Relaxed structures from a DFT study of these cases:
- tricarbonyl(1,3-cyclohexadiene)ruthenium adsorbed on a full inhibitor layer of trimethoxy(propyl)silane (bound by Si(nPr)(OMe)3 → SiC6H15O3* + ½ H2; 1.9 per nm²) on bare Ru(0001)
- the reaction Ru(chd)(CO)3 → Ru(chd)(CO)2* + CO* (Ru(chd)(CO)3 = tricarbonyl(1,3-cyclohexadiene)ruthenium) at a full inhibitor layer of trimethoxy(propyl)silane (bound by Si(nPr)(OMe)3 → SiC6H15O3* + ½ H2; 1.9 per nm²) on bare Ru(0001)
- the reaction Ru(chd)(CO)3 → Ru(chd)(CO)3* (between the inhibitors; Ru(chd)(CO)3 = tricarbonyl(1,3-cyclohexadiene)ruthenium) at a full inhibitor layer of trimethoxy(propyl)silane (bound by Si(nPr)(OMe)3 → SiC6H15O3* + ½ H2; 1.9 per nm²) on bare Ru(0001)
- the reaction Ru(chd)(CO)3 → C9H7O3Ru* + H* (by C-H scission; Ru(chd)(CO)3 = tricarbonyl(1,3-cyclohexadiene)ruthenium) at a full inhibitor layer of trimethoxy(propyl)silane (bound by Si(nPr)(OMe)3 → SiC6H15O3* + ½ H2; 1.9 per nm²) on bare Ru(0001)
- the reaction [C6H15O3Si]* + Ru(chd)(CO)3 → [C6H15O3Si]Ru(chd)(CO)2* + CO (Ru(chd)(CO)3 = tricarbonyl(1,3-cyclohexadiene)ruthenium) at a full inhibitor layer of trimethoxy(propyl)silane (bound by Si(nPr)(OMe)3 → SiC6H15O3* + ½ H2; 1.9 per nm²) on bare Ru(0001)
- tricarbonyl(1,3-cyclohexadiene)ruthenium adsorbed on a full inhibitor layer of trimethoxy(propyl)silane (bound by Si(nPr)(OMe)3 → SiC6H15O3* + ½ H2; 1.9 per nm²), less one molecule per cell, on bare Ru(0001)
- the reaction Ru(chd)(CO)3 → Ru(chd)(CO)2* + CO* (Ru(chd)(CO)3 = tricarbonyl(1,3-cyclohexadiene)ruthenium) at a full inhibitor layer of trimethoxy(propyl)silane (bound by Si(nPr)(OMe)3 → SiC6H15O3* + ½ H2; 1.9 per nm²), less one molecule per cell, on bare Ru(0001)

They can include metastable forms and reference structures, such as a clean host or a free molecule. Learned potentials proposed many of the starting structures, and made any amorphous part.

A slab (C18H45O9Ru100Si3), relaxed in r2SCAN+rVV10 with the first 50 atoms held:
175
Lattice="13.485 0 0 -6.7425 11.6784 0 0 0 27.5" pbc="T T F"
Ru 0 1.557 6
Ru 2.697 1.557 6
Ru 5.394 1.557 6
Ru 8.091 1.557 6
Ru 10.788 1.557 6
Ru -1.349 3.893 6
Ru 1.348 3.893 6
Ru 4.045 3.893 6
Ru 6.742 3.893 6
Ru 9.439 3.893 6
Ru -2.697 6.229 6
Ru 0 6.229 6
Ru 2.697 6.229 6
Ru 5.394 6.229 6
Ru 8.091 6.229 6
Ru -4.046 8.564 6
Ru -1.349 8.564 6
Ru 1.348 8.564 6
Ru 4.045 8.564 6
Ru 6.742 8.564 6
Ru -5.394 10.9 6
Ru -2.697 10.9 6
Ru 0 10.9 6
Ru 2.697 10.9 6
Ru 5.394 10.9 6
Ru 1.348 0.779 8.126
Ru 4.045 0.779 8.126
Ru 6.742 0.779 8.126
Ru 9.439 0.779 8.126
Ru 12.136 0.779 8.126
Ru 0 3.114 8.126
Ru 2.697 3.114 8.126
Ru 5.394 3.114 8.126
Ru 8.091 3.114 8.126
Ru 10.788 3.114 8.126
Ru -1.349 5.45 8.126
Ru 1.348 5.45 8.126
Ru 4.045 5.45 8.126
Ru 6.742 5.45 8.126
Ru 9.439 5.45 8.126
Ru -2.697 7.786 8.126
Ru 0 7.786 8.126
Ru 2.697 7.786 8.126
Ru 5.394 7.786 8.126
Ru 8.091 7.786 8.126
Ru -4.046 10.121 8.126
Ru -1.349 10.121 8.126
Ru 1.348 10.121 8.126
Ru 4.045 10.121 8.126
Ru 6.742 10.121 8.126
Ru 2.693 1.554 10.248
Ru 5.399 1.551 10.249
Ru 6.742 3.896 10.241
Ru -2.691 6.226 10.241
Ru 2.698 6.229 10.247
Ru 5.391 6.224 10.241
Ru 8.096 6.223 10.247
Ru -1.351 8.57 10.246
Ru 4.037 8.576 10.243
Ru 6.746 8.575 10.229
Ru 5.399 10.901 10.243
Ru -0.002 1.554 10.263
Ru 8.088 1.551 10.254
Ru 10.792 1.555 10.261
Ru -1.345 3.897 10.254
Ru 1.346 3.895 10.261
Ru 4.038 3.895 10.259
Ru 9.445 3.894 10.253
Ru -0.002 6.227 10.251
Ru -4.049 8.568 10.277
Ru 1.348 8.566 10.258
Ru -5.405 10.892 10.273
Ru -2.694 10.901 10.251
Ru 0.001 10.903 10.252
Ru 2.693 10.906 10.269
Ru 12.159 0.736 12.288
Ru 1.34 0.772 12.297
Ru 4.019 0.804 12.282
Ru 0.003 3.099 12.338
Ru 2.72 3.088 12.283
Ru 5.366 3.137 12.305
Ru 10.778 3.116 12.278
Ru 8.114 3.159 12.274
Ru 4.056 5.439 12.283
Ru 6.747 5.416 12.285
Ru 9.415 5.433 12.288
Ru 1.378 5.473 12.337
Ru -2.687 7.791 12.301
Ru 0 7.812 12.271
Ru 2.701 7.794 12.268
Ru 5.363 7.775 12.302
Ru 8.065 7.765 12.312
Ru -1.35 10.109 12.282
Ru 1.345 10.105 12.345
Ru 4.056 10.124 12.283
Ru 6.716 0.812 12.352
Ru 9.476 0.804 12.351
Ru -1.379 5.48 12.355
Ru 6.729 10.058 12.425
Ru -4.018 10.151 12.354
H 5.026 7.63 14.173
H 7.923 7.894 14.174
C 7.061 8.687 14.195
H 5.56 2.972 14.381
H -2.63 7.526 14.406
C 6.557 1.036 14.515
C -1.591 5.603 14.519
O -0.008 3.221 14.606
O 1.294 5.568 14.61
O 1.281 10.253 14.619
O 9.468 0.823 14.654
O -4.13 10.198 14.669
H 5.666 0.462 14.782
H 0.774 1.338 14.78
H 7.271 3.081 14.775
H -2.449 4.959 14.764
H 3.08 6.521 14.859
C 5.874 7.959 14.858
H 11.12 1.988 14.982
C 6.375 2.478 14.978
H 6.722 5.975 14.967
C -1.858 7.011 15.044
H -0.96 7.637 14.953
H 2.984 9.126 14.978
Si 8.018 0.162 15.128
H 9.575 2.851 15.124
Si -0.095 4.804 15.143
H 1.427 8.284 15.13
H -2.135 10.333 15.109
H 3.69 0.186 15.215
H 1.912 2.636 15.196
H 5.222 11.175 15.235
C 10.093 1.913 15.349
C 0.869 2.304 15.276
C 1.955 9.215 15.342
H 3.078 4.836 15.399
C 2.488 5.758 15.371
Si -5.563 9.771 15.385
C -3.079 10.789 15.424
H 5.328 8.665 15.495
C 6.252 6.705 15.638
O -6.308 11.114 15.935
H 5.366 6.233 16.071
C 5.788 11.264 16.173
H 0.57 2.201 16.32
H 10.078 1.715 16.423
C 5.95 2.671 16.434
H 2.239 6.092 16.381
H 6.96 6.941 16.434
H 1.952 9.433 16.411
H -3.351 6.524 16.536
C -2.406 7.068 16.47
H -3.229 10.618 16.494
H 12.366 0.581 16.588
H 5.035 2.109 16.646
H 5.755 3.727 16.641
O 8.308 8.908 16.73
O 8.196 0.095 16.773
O -0.031 4.784 16.78
H -2.601 8.099 16.773
H 5.421 10.525 16.895
H 6.728 2.329 17.121
H -1.7 6.614 17.168
H -0.578 11.595 17.228
H 1.791 3.949 17.393
C 0.409 11.324 17.619
H 0.444 10.236 17.738
C 0.849 4.335 17.79
C -5.186 9.323 18.079
H -5.543 10.352 18.186
H 0.366 3.542 18.367
H 1.071 5.165 18.465
H -4.174 9.253 18.492
H 7.274 0.108 18.6
H 7.648 8.662 18.658

A slab (C27H53O12Ru101Si3, net moment 0.9 μB), relaxed in r2SCAN+rVV10 with the first 50 atoms held:
196
Lattice="13.485 0 0 -6.7425 11.6784 0 0 0 30" pbc="T T F"
Ru 0 1.557 6
Ru 2.697 1.557 6
Ru 5.394 1.557 6
Ru 8.091 1.557 6
Ru 10.788 1.557 6
Ru -1.349 3.893 6
Ru 1.348 3.893 6
Ru 4.045 3.893 6
Ru 6.742 3.893 6
Ru 9.439 3.893 6
Ru -2.697 6.229 6
Ru 0 6.229 6
Ru 2.697 6.229 6
Ru 5.394 6.229 6
Ru 8.091 6.229 6
Ru -4.046 8.564 6
Ru -1.349 8.564 6
Ru 1.348 8.564 6
Ru 4.045 8.564 6
Ru 6.742 8.564 6
Ru -5.394 10.9 6
Ru -2.697 10.9 6
Ru 0 10.9 6
Ru 2.697 10.9 6
Ru 5.394 10.9 6
Ru 1.348 0.779 8.126
Ru 4.045 0.779 8.126
Ru 6.742 0.779 8.126
Ru 9.439 0.779 8.126
Ru 12.136 0.779 8.126
Ru 0 3.114 8.126
Ru 2.697 3.114 8.126
Ru 5.394 3.114 8.126
Ru 8.091 3.114 8.126
Ru 10.788 3.114 8.126
Ru -1.349 5.45 8.126
Ru 1.348 5.45 8.126
Ru 4.045 5.45 8.126
Ru 6.742 5.45 8.126
Ru 9.439 5.45 8.126
Ru -2.697 7.786 8.126
Ru 0 7.786 8.126
Ru 2.697 7.786 8.126
Ru 5.394 7.786 8.126
Ru 8.091 7.786 8.126
Ru -4.046 10.121 8.126
Ru -1.349 10.121 8.126
Ru 1.348 10.121 8.126
Ru 4.045 10.121 8.126
Ru 6.742 10.121 8.126
Ru 5.399 1.55 10.244
Ru 2.691 1.555 10.247
Ru 6.745 3.896 10.244
Ru -2.686 6.229 10.241
Ru 2.7 6.231 10.247
Ru 5.39 6.224 10.242
Ru -1.352 8.57 10.244
Ru 4.036 8.574 10.245
Ru 6.745 8.577 10.229
Ru -2.692 10.9 10.248
Ru 5.399 10.899 10.243
Ru 8.092 1.548 10.25
Ru 0 1.551 10.261
Ru 10.794 1.553 10.259
Ru -1.345 3.898 10.252
Ru 1.348 3.895 10.258
Ru 4.04 3.894 10.255
Ru 9.449 3.894 10.258
Ru -0.004 6.224 10.255
Ru 8.096 6.224 10.252
Ru -4.048 8.566 10.272
Ru 1.349 8.565 10.264
Ru -5.407 10.892 10.269
Ru 0.005 10.904 10.251
Ru 2.694 10.905 10.273
Ru 12.158 0.736 12.287
Ru 1.345 0.779 12.293
Ru 4.016 0.803 12.276
Ru 6.712 0.811 12.344
Ru 9.477 0.803 12.35
Ru 0.003 3.101 12.333
Ru 2.715 3.082 12.28
Ru 5.363 3.123 12.304
Ru 8.117 3.134 12.285
Ru 10.792 3.11 12.28
Ru 4.058 5.439 12.281
Ru 6.732 5.422 12.3
Ru 9.442 5.44 12.311
Ru 1.387 5.465 12.331
Ru -2.697 7.802 12.292
Ru -0.001 7.811 12.274
Ru 2.707 7.793 12.27
Ru 5.364 7.777 12.301
Ru 8.065 7.776 12.308
Ru -4.024 10.15 12.344
Ru -1.352 10.113 12.274
Ru 1.35 10.107 12.346
Ru 4.06 10.124 12.286
Ru -1.37 5.486 12.367
Ru 6.729 10.055 12.431
H 8.104 4.665 13.401
H 5.016 7.66 14.178
H 7.911 7.87 14.169
C 7.068 8.685 14.212
H 5.539 2.955 14.321
H -2.344 7.728 14.437
C 6.494 0.972 14.503
C -1.451 5.746 14.544
O -0.076 3.237 14.566
O 1.379 5.516 14.581
H -0.579 7.735 14.569
O 1.283 10.234 14.632
O -4.16 10.25 14.635
H 5.65 0.315 14.711
O 9.422 0.822 14.65
H -0.261 1.22 14.821
H 3.284 6.218 14.787
H 11.049 2.023 14.947
H -2.38 5.248 14.854
C -1.485 7.216 14.944
C 5.87 7.97 14.866
H 3.666 0.273 14.971
C 6.181 2.368 15.038
H 6.635 5.953 14.965
H 1.847 8.298 14.968
Si 7.981 0.151 15.134
H 7.087 2.978 15.129
Si -0.026 4.801 15.137
H 3.173 9.48 15.07
H 9.489 2.826 15.223
H -2.189 10.41 15.17
H 1.314 1.867 15.288
C 0.237 2.056 15.312
H 3.073 4.536 15.306
C 2.612 5.529 15.308
C 2.123 9.294 15.322
C 10.049 1.896 15.368
Si -5.519 9.722 15.42
C -3.137 10.926 15.352
H 5.334 8.683 15.504
C 6.233 6.712 15.647
H 5.154 11.031 16.021
H 5.356 6.291 16.146
O -6.259 11.034 16.056
H 4.418 1.882 16.199
H -0.122 2.157 16.338
C 5.377 2.39 16.336
H 2.437 5.879 16.328
H 10.102 1.646 16.43
H 6.988 6.938 16.401
C -1.629 7.533 16.435
H 1.975 9.374 16.4
H -3.349 10.944 16.425
H -1.594 8.614 16.602
H 5.161 3.415 16.652
H 10.949 3.959 16.749
O -5.047 8.8 16.696
C 5.98 10.975 16.74
O 8.158 0.117 16.775
O 0.108 4.72 16.767
H 9.15 5.794 16.776
H -2.583 7.171 16.82
H 7.128 4.379 17.045
H -0.827 7.069 17.014
H 5.914 1.889 17.142
H 1.793 3.531 17.159
H -0.557 11.229 17.181
H 5.884 10.06 17.335
H 12.658 0.153 17.414
C 9.192 4.97 17.482
C 8.027 4.169 17.607
C 0.439 11.24 17.638
C 1.003 4.091 17.668
C 10.552 4.343 17.703
H 0.703 10.214 17.911
H -2.205 5.101 18.001
C -4.705 9.269 17.994
H -4.979 10.32 18.128
H -3.631 9.153 18.157
H 0.446 3.4 18.306
H 1.467 4.849 18.304
H 7.137 0.158 18.552
C 8.041 3.19 18.625
C 10.503 3.256 18.722
H 8.252 8.672 18.737
H 7.16 2.601 18.838
O 5.937 7.253 19.009
H 11.431 2.887 19.144
C 6.77 6.459 19.103
C 9.312 2.811 19.209
Ru 8.175 5.271 19.5
H 9.294 2.086 20.015
C 9.547 6.472 20.063
O -3.129 7.245 20.332
C 7.433 4.853 21.203
O 6.983 4.589 22.226

A slab (C27H53O12Ru101Si3), relaxed in r2SCAN+rVV10 with the first 50 atoms held:
196
Lattice="13.485 0 0 -6.7425 11.6784 0 0 0 30" pbc="T T F"
Ru 0 1.557 6
Ru 2.697 1.557 6
Ru 5.394 1.557 6
Ru 8.091 1.557 6
Ru 10.788 1.557 6
Ru -1.349 3.893 6
Ru 1.348 3.893 6
Ru 4.045 3.893 6
Ru 6.742 3.893 6
Ru 9.439 3.893 6
Ru -2.697 6.229 6
Ru 0 6.229 6
Ru 2.697 6.229 6
Ru 5.394 6.229 6
Ru 8.091 6.229 6
Ru -4.046 8.564 6
Ru -1.349 8.564 6
Ru 1.348 8.564 6
Ru 4.045 8.564 6
Ru 6.742 8.564 6
Ru -5.394 10.9 6
Ru -2.697 10.9 6
Ru 0 10.9 6
Ru 2.697 10.9 6
Ru 5.394 10.9 6
Ru 1.348 0.779 8.126
Ru 4.045 0.779 8.126
Ru 6.742 0.779 8.126
Ru 9.439 0.779 8.126
Ru 12.136 0.779 8.126
Ru 0 3.114 8.126
Ru 2.697 3.114 8.126
Ru 5.394 3.114 8.126
Ru 8.091 3.114 8.126
Ru 10.788 3.114 8.126
Ru -1.349 5.45 8.126
Ru 1.348 5.45 8.126
Ru 4.045 5.45 8.126
Ru 6.742 5.45 8.126
Ru 9.439 5.45 8.126
Ru -2.697 7.786 8.126
Ru 0 7.786 8.126
Ru 2.697 7.786 8.126
Ru 5.394 7.786 8.126
Ru 8.091 7.786 8.126
Ru -4.046 10.121 8.126
Ru -1.349 10.121 8.126
Ru 1.348 10.121 8.126
Ru 4.045 10.121 8.126
Ru 6.742 10.121 8.126
Ru 2.689 1.558 10.247
Ru 5.399 1.554 10.246
Ru 4.046 3.894 10.246
Ru -2.695 6.224 10.242
Ru 5.389 6.228 10.243
Ru -1.349 8.571 10.243
Ru -0.001 1.553 10.251
Ru 8.09 1.556 10.255
Ru 10.789 1.558 10.255
Ru -1.346 3.891 10.251
Ru 1.344 3.9 10.26
Ru 6.74 3.891 10.259
Ru 9.441 3.897 10.253
Ru -0.001 6.224 10.256
Ru 2.694 6.228 10.258
Ru 8.09 6.241 10.257
Ru -4.056 8.567 10.27
Ru 1.347 8.56 10.258
Ru 4.042 8.564 10.252
Ru 6.75 8.564 10.258
Ru -5.392 10.895 10.27
Ru -2.695 10.9 10.25
Ru 0.004 10.906 10.252
Ru 2.691 10.899 10.265
Ru 5.391 10.905 10.252
Ru 1.355 0.793 12.284
Ru 4.016 0.799 12.275
Ru 6.718 0.802 12.35
Ru 9.467 0.798 12.346
Ru 12.135 0.779 12.272
Ru -0.003 3.083 12.342
Ru 2.718 3.088 12.276
Ru 5.367 3.123 12.304
Ru 8.107 3.144 12.287
Ru 10.769 3.121 12.282
Ru 6.736 5.422 12.301
Ru 9.427 5.42 12.286
Ru 1.376 5.471 12.339
Ru 4.061 5.456 12.286
Ru -2.686 7.792 12.283
Ru -0.001 7.799 12.277
Ru 2.726 7.781 12.291
Ru 5.349 7.782 12.284
Ru -4.02 10.136 12.349
Ru -1.348 10.109 12.27
Ru 1.346 10.085 12.341
Ru 4.054 10.113 12.277
Ru 6.702 10.137 12.346
Ru -1.368 5.466 12.354
Ru 8.076 7.753 12.372
H -2.374 7.641 14.431
C 6.461 0.762 14.51
H 5.335 2.638 14.498
C -1.452 5.674 14.513
H 6.742 5.756 14.496
O 9.419 0.738 14.619
O -0.071 3.134 14.642
H 2.865 3.895 14.644
H 5.826 7.248 14.649
C 7.98 7.54 14.555
H -0.623 7.682 14.588
O -4.114 10.07 14.648
O 1.326 10.115 14.599
O 6.692 10.136 14.639
H -1.04 11.654 14.625
H 3.389 0.299 14.804
H -2.377 5.162 14.819
O 1.414 5.393 14.769
H 2.865 8.742 14.817
H 4.734 10.71 14.79
H 7.767 3.246 14.856
H 8.893 7.005 14.858
C -1.516 7.134 14.941
H 1.622 1.998 15.044
H 3.446 5.534 15.008
C 6.748 6.752 15.002
Si 8.002 0.022 15.112
H 0.079 1.131 15.07
H 11.292 1.412 15.077
H 10.018 2.645 15.14
Si -0.048 4.722 15.145
Si 8.008 9.254 15.15
C 5.989 2.051 15.189
C 2.652 4.811 15.213
C 10.261 1.603 15.38
C 0.575 2.063 15.353
H 1.282 8.228 15.435
C 1.968 9.072 15.353
C 5.487 10.224 15.417
C -3.509 11.099 15.441
C 7.095 2.967 15.683
H 5.131 9.231 15.7
H -2.544 10.74 15.808
H 5.318 1.813 16.03
H 6.684 3.893 16.085
H 2.604 4.589 16.278
H 2.241 9.439 16.343
H 5.677 10.818 16.314
H -4.152 11.366 16.283
H 10.125 1.408 16.446
H 0.504 2.224 16.429
C -1.689 7.39 16.435
H 7.691 2.492 16.467
H -1.796 3.431 16.514
C 6.61 6.487 16.502
H -1.821 8.456 16.642
H 5.737 5.862 16.708
O -0.068 4.57 16.841
H -2.572 6.863 16.806
O 7.907 9.51 16.782
O 1.463 11.655 16.752
H 7.494 5.974 16.89
H -0.822 7.035 16.999
H 6.484 7.419 17.057
C -1.262 3.927 17.327
H -4.484 7.861 17.434
H 0.102 10.194 17.359
H 6.276 0.196 17.507
O 3.153 7.228 17.481
C 0.408 11.221 17.595
C -4.754 8.874 17.742
H -1.919 4.673 17.775
C 2.363 6.468 17.846
H -3.835 9.447 17.904
H -0.976 3.187 18.075
C 0.637 0.405 18.541
O 3.062 2.914 18.617
C 2.333 3.808 18.579
H 0.762 11.247 18.626
Ru 1.174 5.291 18.72
H 8.186 8.817 18.685
H -2.075 6.447 19.081
H -0.044 7.914 19.169
O -5.482 11.597 19.342
C -0.065 6.927 19.624
H -2.08 4.322 20.012
C -1.441 6.405 19.971
C 0.029 4.409 20.423
C 1.06 6.582 20.428
C -1.374 4.975 20.53
H 0.118 3.345 20.626
H 1.882 7.262 20.62
H -1.914 7.076 20.7
C 1.124 5.223 20.849
H 1.986 4.845 21.385
H -1.683 4.966 21.582

A slab (C26H53O11Ru101Si3), relaxed in r2SCAN+rVV10 with the first 50 atoms held:
194
Lattice="13.485 0 0 -6.7425 11.6784 0 0 0 30" pbc="T T F"
Ru 0 1.557 6
Ru 2.697 1.557 6
Ru 5.394 1.557 6
Ru 8.091 1.557 6
Ru 10.788 1.557 6
Ru -1.349 3.893 6
Ru 1.348 3.893 6
Ru 4.045 3.893 6
Ru 6.742 3.893 6
Ru 9.439 3.893 6
Ru -2.697 6.229 6
Ru 0 6.229 6
Ru 2.697 6.229 6
Ru 5.394 6.229 6
Ru 8.091 6.229 6
Ru -4.046 8.564 6
Ru -1.349 8.564 6
Ru 1.348 8.564 6
Ru 4.045 8.564 6
Ru 6.742 8.564 6
Ru -5.394 10.9 6
Ru -2.697 10.9 6
Ru 0 10.9 6
Ru 2.697 10.9 6
Ru 5.394 10.9 6
Ru 1.348 0.779 8.126
Ru 4.045 0.779 8.126
Ru 6.742 0.779 8.126
Ru 9.439 0.779 8.126
Ru 12.136 0.779 8.126
Ru 0 3.114 8.126
Ru 2.697 3.114 8.126
Ru 5.394 3.114 8.126
Ru 8.091 3.114 8.126
Ru 10.788 3.114 8.126
Ru -1.349 5.45 8.126
Ru 1.348 5.45 8.126
Ru 4.045 5.45 8.126
Ru 6.742 5.45 8.126
Ru 9.439 5.45 8.126
Ru -2.697 7.786 8.126
Ru 0 7.786 8.126
Ru 2.697 7.786 8.126
Ru 5.394 7.786 8.126
Ru 8.091 7.786 8.126
Ru -4.046 10.121 8.126
Ru -1.349 10.121 8.126
Ru 1.348 10.121 8.126
Ru 4.045 10.121 8.126
Ru 6.742 10.121 8.126
Ru 2.689 1.558 10.247
Ru 5.399 1.554 10.246
Ru 4.045 3.894 10.246
Ru -2.695 6.223 10.242
Ru 5.389 6.228 10.244
Ru -1.348 8.571 10.243
Ru -2.695 10.9 10.25
Ru -0.001 1.553 10.253
Ru 8.09 1.556 10.254
Ru 10.79 1.558 10.255
Ru -1.346 3.891 10.252
Ru 1.343 3.899 10.26
Ru 6.74 3.892 10.259
Ru 9.442 3.897 10.253
Ru -0.001 6.224 10.256
Ru 2.694 6.228 10.258
Ru 8.09 6.241 10.257
Ru -4.056 8.567 10.269
Ru 1.348 8.561 10.258
Ru 4.042 8.564 10.252
Ru 6.749 8.563 10.257
Ru -5.392 10.895 10.269
Ru 0.004 10.907 10.252
Ru 2.692 10.9 10.265
Ru 5.391 10.905 10.251
Ru 1.354 0.793 12.284
Ru 4.015 0.799 12.275
Ru 6.717 0.804 12.348
Ru 9.467 0.8 12.346
Ru 12.135 0.78 12.273
Ru -0.003 3.081 12.346
Ru 2.716 3.086 12.276
Ru 5.368 3.123 12.304
Ru 8.107 3.144 12.286
Ru 10.77 3.121 12.282
Ru 6.736 5.423 12.302
Ru 9.427 5.419 12.286
Ru 1.376 5.47 12.34
Ru 4.063 5.458 12.285
Ru -2.686 7.792 12.283
Ru 0 7.801 12.276
Ru 2.726 7.781 12.291
Ru 5.349 7.782 12.283
Ru -4.02 10.136 12.349
Ru -1.348 10.109 12.269
Ru 1.346 10.087 12.34
Ru 4.054 10.113 12.276
Ru 6.702 10.136 12.345
Ru -1.367 5.465 12.354
Ru 8.075 7.753 12.371
H -2.394 7.632 14.409
C 6.456 0.768 14.507
H 5.33 2.645 14.492
C -1.452 5.675 14.515
H 6.754 5.751 14.502
O 9.416 0.751 14.621
H 2.847 3.861 14.636
C 7.986 7.541 14.554
H -0.644 7.692 14.593
O -4.115 10.072 14.642
O 1.324 10.127 14.596
O 6.69 10.132 14.629
H -1.041 11.656 14.621
O -0.083 3.139 14.675
O 1.423 5.387 14.75
H 5.834 7.239 14.666
H 3.376 0.306 14.799
H -2.372 5.152 14.819
H 2.848 8.739 14.816
H 4.744 10.744 14.792
H 7.753 3.258 14.875
H 8.903 7.011 14.856
C -1.537 7.136 14.933
H 3.459 5.493 14.984
C 6.761 6.746 15.01
Si 7.999 0.034 15.109
H 0.068 1.136 15.084
H 11.286 1.437 15.077
H 1.608 2.005 15.094
Si 8.009 9.255 15.148
C 5.977 2.054 15.186
H 10.004 2.661 15.15
Si -0.042 4.735 15.15
C 2.651 4.786 15.196
C 10.254 1.62 15.384
C 0.556 2.065 15.385
H 1.261 8.245 15.44
C 1.956 9.082 15.353
C 5.481 10.212 15.402
C -3.51 11.103 15.434
H 5.099 9.215 15.633
C 7.078 2.969 15.695
H -2.539 10.75 15.789
H 5.298 1.812 16.018
H 6.661 3.889 16.105
H 2.602 4.575 16.264
H 2.234 9.451 16.34
H 5.677 10.756 16.327
H -4.147 11.361 16.283
H 10.121 1.418 16.449
C -1.741 7.397 16.421
H 0.471 2.217 16.463
H 7.671 2.488 16.478
C 6.642 6.481 16.512
H -1.766 3.473 16.605
H -1.885 8.463 16.622
H 5.773 5.855 16.73
O 1.457 11.662 16.749
H -2.627 6.864 16.778
O 7.898 9.527 16.773
O -0.029 4.622 16.851
H 7.533 5.969 16.887
H -0.879 7.052 17
H 6.522 7.413 17.067
O 3.253 7.262 17.342
H 0.008 10.249 17.266
C -1.211 3.999 17.386
H -4.521 7.904 17.528
H 6.314 0.266 17.586
C 0.397 11.225 17.584
C 2.434 6.553 17.744
H -1.858 4.761 17.822
C -4.77 8.942 17.767
H -3.838 9.505 17.886
H -0.909 3.291 18.157
C 2.393 3.963 18.62
H 0.78 11.128 18.601
O 3.137 3.084 18.692
Ru 1.231 5.449 18.69
H 8.174 8.959 18.714
H -2.01 6.646 19.046
H 0.031 8.101 19.018
C 0.014 7.14 19.525
C -1.359 6.644 19.924
H -2.003 4.567 20.073
C 1.151 6.831 20.325
C 0.109 4.667 20.461
H 1.982 7.513 20.462
C -1.291 5.243 20.552
H -1.813 7.354 20.628
H 0.196 3.615 20.722
C 1.215 5.496 20.819
H 2.086 5.142 21.357
H -1.589 5.287 21.606
